Relaxed structures: Fm-3m TiC(100) on P4/nmm LaCuOS(001)

8 cells of TiC(100) on 5 of LaCuOS(001), with [010] along [120]; the film is strained by +2.5% and +2.5% in the plane and −1.0% along its normal. The learned potential PET-MAD placed the film on the substrate, for up to three pairs of terminations. DFT then relaxed up to 6 Å on each side of the interface, with the rest of the substrate held and the rest of the film rigid, and the same atoms of each slab alone.

The interface (48 C, 30 Cu, 30 La, 30 O, 30 S and 48 Ti atoms), relaxed in r2SCAN+rVV10:
216
Lattice="3.9645 7.929 0 -7.929 3.9645 0 0 0 50.4" pbc="T T F"
Cu -3.971 3.955 6.512
Cu -0.006 3.955 6.512
Cu -3.971 7.919 6.512
Cu -0.006 7.919 6.512
Cu 3.958 7.919 6.512
S 0.002 1.972 7.296
S -3.963 5.936 7.296
S 0.002 5.936 7.296
S -3.963 9.901 7.296
S 0.002 9.901 7.296
La -5.944 3.966 9.049
La -1.98 3.966 9.049
La -5.944 7.93 9.049
La -1.98 7.93 9.049
La 1.984 7.93 9.049
O -1.981 1.983 10.306
O -7.927 3.965 10.287
O -3.962 3.965 10.287
O 0.003 3.965 10.287
O -5.945 5.948 10.306
O -1.981 5.948 10.306
O 1.984 5.948 10.306
O -3.962 7.929 10.287
O 0.003 7.929 10.287
O -1.981 9.912 10.306
La -3.963 1.982 11.566
La 0.002 1.982 11.566
La -3.963 5.947 11.566
La 0.002 5.947 11.566
La -3.963 9.911 11.566
S -5.947 3.965 13.16
S -1.982 3.965 13.16
S 1.982 3.965 13.16
S -1.982 7.929 13.16
S 1.982 7.929 13.16
Cu 0 0 14.507
Cu -1.982 1.982 14.507
Cu -3.965 3.965 14.507
Cu 0 3.965 14.507
Cu -5.947 5.947 14.507
Cu -1.982 5.947 14.507
Cu 1.982 5.947 14.507
Cu -3.965 7.929 14.507
Cu 0 7.929 14.507
Cu -1.982 9.911 14.507
S -3.964 1.982 15.855
S 0 1.982 15.855
S -3.965 5.947 15.855
S 0 5.947 15.855
S -3.965 9.911 15.855
La -5.947 3.965 17.473
La -1.982 3.965 17.473
La 1.982 3.965 17.473
La -1.982 7.929 17.473
La 1.982 7.929 17.473
O 0 0 18.739
O -1.982 1.982 18.739
O -3.965 3.965 18.739
O 0 3.965 18.739
O -5.947 5.947 18.739
O -1.982 5.947 18.739
O 1.982 5.947 18.739
O -3.965 7.929 18.739
O 0 7.929 18.739
O -1.982 9.911 18.739
La -3.964 1.982 20.006
La 0 1.982 20.006
La -3.965 5.947 20.006
La 0 5.947 20.006
La -3.965 9.911 20.006
S -5.947 3.965 21.624
S -1.982 3.965 21.624
S 1.982 3.965 21.624
S -1.982 7.929 21.624
S 1.982 7.929 21.624
Cu 0 0 22.972
Cu -1.982 1.982 22.972
Cu -3.965 3.965 22.972
Cu 0 3.965 22.972
Cu -5.947 5.947 22.972
Cu -1.982 5.947 22.972
Cu 1.982 5.947 22.972
Cu -3.965 7.929 22.972
Cu 0 7.929 22.972
Cu -1.982 9.911 22.972
S -3.964 1.982 24.319
S 0 1.982 24.319
S -3.965 5.947 24.319
S 0 5.947 24.319
S -3.965 9.911 24.319
La -5.973 3.962 25.908
La -1.945 3.988 25.926
La -1.983 7.928 25.912
La 1.982 7.922 25.947
La 1.957 3.976 25.964
O -3.961 3.972 27.099
O -1.949 2.002 27.166
O -5.987 5.93 27.178
O -1.949 5.973 27.197
O -3.98 7.931 27.178
O 0.002 7.931 27.196
O 3.944 7.923 27.228
O -2.009 9.898 27.166
O 0.013 3.989 27.275
O 1.968 5.955 27.29
La -3.938 2.011 28.411
La -3.987 5.923 28.408
La -0.02 1.977 28.5
La -0.02 5.996 28.531
La -3.943 9.901 28.462
S -5.917 3.648 30.022
S -1.996 4.223 30.037
S -2.054 7.908 30.18
S -5.797 7.472 30.271
S 1.758 8.362 30.3
Cu -2.088 2.423 31.336
Cu -5.914 5.422 31.34
Cu -1.437 9.804 31.34
Cu -2.57 5.954 31.354
Cu -3.983 8.284 31.359
C -2.023 2.809 33.239
C -6.016 4.868 33.233
C -3.023 5.807 33.224
C -0.034 6.764 33.222
Ti 0.983 8.712 33.23
C -4.04 8.813 33.23
C -1.027 9.77 33.216
Ti -4.016 3.831 33.274
C 0.905 3.839 33.299
Ti -0.999 4.792 33.311
Ti 1.909 5.805 33.317
Ti -5.067 6.839 33.337
Ti -2.002 7.8 33.259
C 2.949 7.772 33.28
Ti -3.081 10.811 33.309
Ti -0.058 1.851 33.354
C -4.02 3.826 35.319
Ti -3.017 5.819 35.345
C -2.029 7.797 35.339
C 0.936 8.771 35.341
Ti -1.041 9.766 35.334
C -3.022 10.77 35.346
C -0.061 1.845 35.375
Ti -2.05 2.822 35.358
Ti 0.93 3.836 35.41
Ti -5.997 4.824 35.376
C -1.054 4.819 35.357
C 1.925 5.813 35.365
C -5.009 6.811 35.37
Ti -0.053 6.81 35.376
Ti 2.905 7.791 35.394
Ti -4.012 8.786 35.362
Ti -0.059 1.845 37.508
C -2.046 2.837 37.492
Ti -4.019 3.826 37.492
C 0.934 3.83 37.504
C -5.997 4.818 37.49
Ti -1.057 4.823 37.497
C -3.03 5.811 37.489
Ti 1.929 5.813 37.505
Ti -5.001 6.8 37.502
C -0.059 6.803 37.494
Ti -2.038 7.798 37.49
C 2.92 7.793 37.501
C -4.013 8.787 37.492
Ti 0.927 8.792 37.495
C -1.044 9.777 37.489
Ti -3.022 10.763 37.497
C -0.054 1.846 39.641
Ti -2.039 2.84 39.634
C -4.019 3.828 39.641
Ti 0.934 3.831 39.634
Ti -6.004 4.822 39.634
C -1.045 4.819 39.641
Ti -3.03 5.813 39.634
C 1.928 5.81 39.641
C -5.01 6.801 39.641
Ti -0.057 6.804 39.634
C -2.037 7.792 39.641
Ti 2.916 7.795 39.634
Ti -4.021 8.786 39.634
C 0.937 8.784 39.641
Ti -1.048 9.777 39.634
C -3.028 10.766 39.641
Ti -0.056 1.848 41.761
C -2.039 2.837 41.772
Ti -4.021 3.831 41.761
C 0.935 3.828 41.772
C -6.003 4.819 41.772
Ti -1.047 4.822 41.761
C -3.03 5.811 41.772
Ti 1.926 5.813 41.761
Ti -5.012 6.804 41.761
C -0.057 6.802 41.772
Ti -2.038 7.795 41.761
C 2.917 7.793 41.772
C -4.021 8.784 41.772
Ti 0.935 8.786 41.761
C -1.048 9.775 41.772
Ti -3.03 10.768 41.761
Ti -2.038 2.838 43.824
Ti 0.935 3.829 43.824
Ti -6.003 4.821 43.824
Ti -3.03 5.812 43.824
Ti -0.056 6.803 43.824
Ti 2.917 7.794 43.824
Ti -4.021 8.785 43.824
Ti -1.047 9.776 43.824
C -0.055 1.847 43.917
C -4.02 3.829 43.917
C -1.046 4.82 43.917
C 1.927 5.812 43.917
C -5.011 6.803 43.917
C -2.038 7.794 43.917
C 0.936 8.785 43.917
C -3.029 10.767 43.917

The strained slab of Fm-3m TiC(100) alone (48 C and 48 Ti atoms), relaxed in r2SCAN+rVV10:
96
Lattice="3.9645 7.929 0 -7.929 3.9645 0 0 0 24" pbc="T T F"
Ti -0.056 1.852 6.745
C -2.038 2.844 6.657
Ti -4.02 3.835 6.745
C 0.935 3.835 6.657
C -6.003 4.826 6.657
Ti -1.047 4.826 6.745
C -3.029 5.817 6.657
Ti 1.926 5.817 6.745
Ti -5.012 6.808 6.745
C -0.056 6.808 6.657
Ti -2.038 7.799 6.745
C 2.917 7.799 6.657
C -4.021 8.79 6.657
Ti 0.935 8.791 6.745
C -1.047 9.781 6.657
Ti -3.029 10.773 6.745
C -0.056 1.852 8.789
Ti -2.038 2.844 8.806
C -4.02 3.835 8.789
Ti 0.935 3.835 8.806
Ti -6.003 4.826 8.806
C -1.047 4.826 8.789
Ti -3.03 5.817 8.806
C 1.927 5.817 8.789
C -5.011 6.808 8.789
Ti -0.056 6.808 8.806
C -2.038 7.799 8.789
Ti 2.917 7.8 8.806
Ti -4.021 8.791 8.806
C 0.935 8.79 8.789
Ti -1.047 9.782 8.806
C -3.029 10.772 8.789
Ti -0.056 1.853 10.935
C -2.038 2.843 10.923
Ti -4.02 3.835 10.935
C 0.935 3.834 10.923
C -6.002 4.825 10.923
Ti -1.047 4.826 10.935
C -3.029 5.817 10.923
Ti 1.926 5.817 10.935
Ti -5.011 6.808 10.935
C -0.056 6.808 10.923
Ti -2.038 7.799 10.935
C 2.918 7.799 10.923
C -4.02 8.79 10.923
Ti 0.935 8.79 10.935
C -1.047 9.781 10.923
Ti -3.029 10.773 10.935
C -0.054 1.851 13.075
Ti -2.039 2.845 13.069
C -4.018 3.833 13.075
Ti 0.935 3.836 13.069
Ti -6.003 4.827 13.069
C -1.045 4.824 13.075
Ti -3.03 5.818 13.069
C 1.928 5.815 13.075
C -5.01 6.806 13.075
Ti -0.057 6.809 13.069
C -2.036 7.798 13.075
Ti 2.917 7.8 13.069
Ti -4.021 8.791 13.069
C 0.937 8.789 13.075
Ti -1.048 9.783 13.069
C -3.027 10.771 13.075
Ti -0.056 1.853 15.195
C -2.038 2.842 15.207
Ti -4.02 3.836 15.195
C 0.935 3.833 15.207
C -6.003 4.824 15.207
Ti -1.047 4.827 15.195
C -3.03 5.816 15.207
Ti 1.927 5.818 15.195
Ti -5.011 6.809 15.195
C -0.056 6.807 15.207
Ti -2.038 7.8 15.195
C 2.917 7.798 15.207
C -4.021 8.789 15.207
Ti 0.935 8.791 15.195
C -1.047 9.78 15.207
Ti -3.029 10.774 15.195
Ti -2.038 2.843 17.258
Ti 0.935 3.835 17.258
Ti -6.003 4.826 17.258
Ti -3.029 5.817 17.258
Ti -0.056 6.808 17.258
Ti 2.917 7.799 17.258
Ti -4.02 8.79 17.258
Ti -1.047 9.781 17.258
C -0.055 1.852 17.351
C -4.019 3.834 17.351
C -1.046 4.826 17.351
C 1.927 5.817 17.351
C -5.011 6.808 17.351
C -2.037 7.799 17.351
C 0.936 8.79 17.351
C -3.028 10.772 17.351
